Relaxed surfaces of KPd4As2 (R-3m)

Miller indices refer to the conventional cell with roughly a = 4.5 Å, c = 25.2 Å. A slab's termination, or an adsorbate's site, needn't be the most stable one. Unless it was free, the lattice is the bulk crystal's, which may come from another functional.

A (0001) slab (4 As, 2 K and 8 Pd atoms), relaxed in r2SCAN:
14
Lattice="4.3459 0 0 0 7.5273 0 0 0 24.138" pbc="T T F"
K 0 7.519 8.144
As 0 2.581 10.095
Pd 0 5.08 10.314
As 2.173 6.292 10.399
Pd 2.173 1.245 10.489
Pd 2.173 3.816 11.301
Pd 0 7.482 11.609
Pd 0 2.555 12.529
Pd 2.173 6.221 12.837
Pd 2.173 1.264 13.649
As 2.173 3.745 13.739
Pd 0 4.957 13.824
As 0 7.455 14.043
K 0 2.518 15.994

A (0001) slab with H added as an adsorbate (8 As, 1 H, 4 K and 16 Pd atoms), relaxed in r2SCAN with the first 14 atoms held:
29
Lattice="4.3459 7.5273 0 -4.3459 7.5273 0 0 0 24.138" pbc="T T F"
K 0 7.519 6.894
K 0 15.046 6.894
As 0 2.581 8.845
As 0 10.109 8.845
Pd 0 5.08 9.064
As -2.173 6.292 9.149
As 2.173 6.292 9.149
Pd 0 12.607 9.064
Pd -2.173 8.772 9.239
Pd 2.173 8.772 9.239
Pd -2.173 3.816 10.051
Pd 2.173 3.816 10.051
Pd 0 7.482 10.359
Pd 0 15.009 10.359
Pd -0.148 2.469 11.345
Pd 0.148 9.997 11.345
Pd -2.173 6.272 11.596
Pd 2.173 6.389 11.63
Pd -2.173 8.881 12.351
As 2.173 3.817 12.483
Pd -0.002 4.972 12.465
As 2.173 11.187 12.457
Pd 0.002 12.499 12.465
As -4.317 7.51 12.759
As -0.029 7.51 12.759
Pd 2.173 8.708 13.272
K 0.1 2.736 14.888
H 2.173 8.964 14.925
K -0.1 10.264 14.888

A (0001) slab with H added as an adsorbate (8 As, 1 H, 4 K and 16 Pd atoms), relaxed in r2SCAN with the first 14 atoms held:
29
Lattice="4.3459 7.5273 0 -4.3459 7.5273 0 0 0 24.138" pbc="T T F"
K 0 7.519 6.894
K 0 15.046 6.894
As 0 2.581 8.845
As 0 10.109 8.845
Pd 0 5.08 9.064
As -2.173 6.292 9.149
As 2.173 6.292 9.149
Pd 0 12.607 9.064
Pd -2.173 8.772 9.239
Pd 2.173 8.772 9.239
Pd -2.173 3.816 10.051
Pd 2.173 3.816 10.051
Pd 0 7.482 10.359
Pd 0 15.009 10.359
Pd 0.001 2.553 11.28
Pd -0.002 10.074 11.298
Pd -2.165 6.222 11.586
Pd 2.164 6.223 11.587
Pd -2.207 8.779 12.4
Pd 2.207 8.782 12.393
As -2.17 11.27 12.48
As 2.167 11.271 12.481
Pd -0.001 12.514 12.538
Pd -0.001 4.952 12.601
As 0.002 7.458 12.772
As 0 14.983 12.995
H -0.009 15.035 14.588
K -0.003 10.045 14.735
K -0.003 2.615 14.804

A (0001) slab (8 As, 4 K and 16 Pd atoms), relaxed in r2SCAN with the first 14 atoms held:
28
Lattice="4.3459 7.5273 0 -4.3459 7.5273 0 0 0 24.138" pbc="T T F"
K 0 7.519 6.894
K 0 15.046 6.894
As 0 2.581 8.845
As 0 10.109 8.845
Pd 0 5.08 9.064
As -2.173 6.292 9.149
As 2.173 6.292 9.149
Pd 0 12.607 9.064
Pd -2.173 8.772 9.239
Pd 2.173 8.772 9.239
Pd -2.173 3.816 10.051
Pd 2.173 3.816 10.051
Pd 0 7.482 10.359
Pd 0 15.009 10.359
Pd 0 2.573 11.28
Pd 0 10.095 11.278
Pd -2.175 6.224 11.585
Pd 2.175 6.224 11.585
Pd -2.174 8.802 12.355
Pd 2.174 8.802 12.355
As -2.174 11.284 12.49
As 2.174 11.284 12.49
Pd 0 4.979 12.568
Pd 0 12.499 12.558
As 0 7.485 12.796
As 0 15.003 12.793
K 0 2.533 14.754
K 0 10.072 14.753
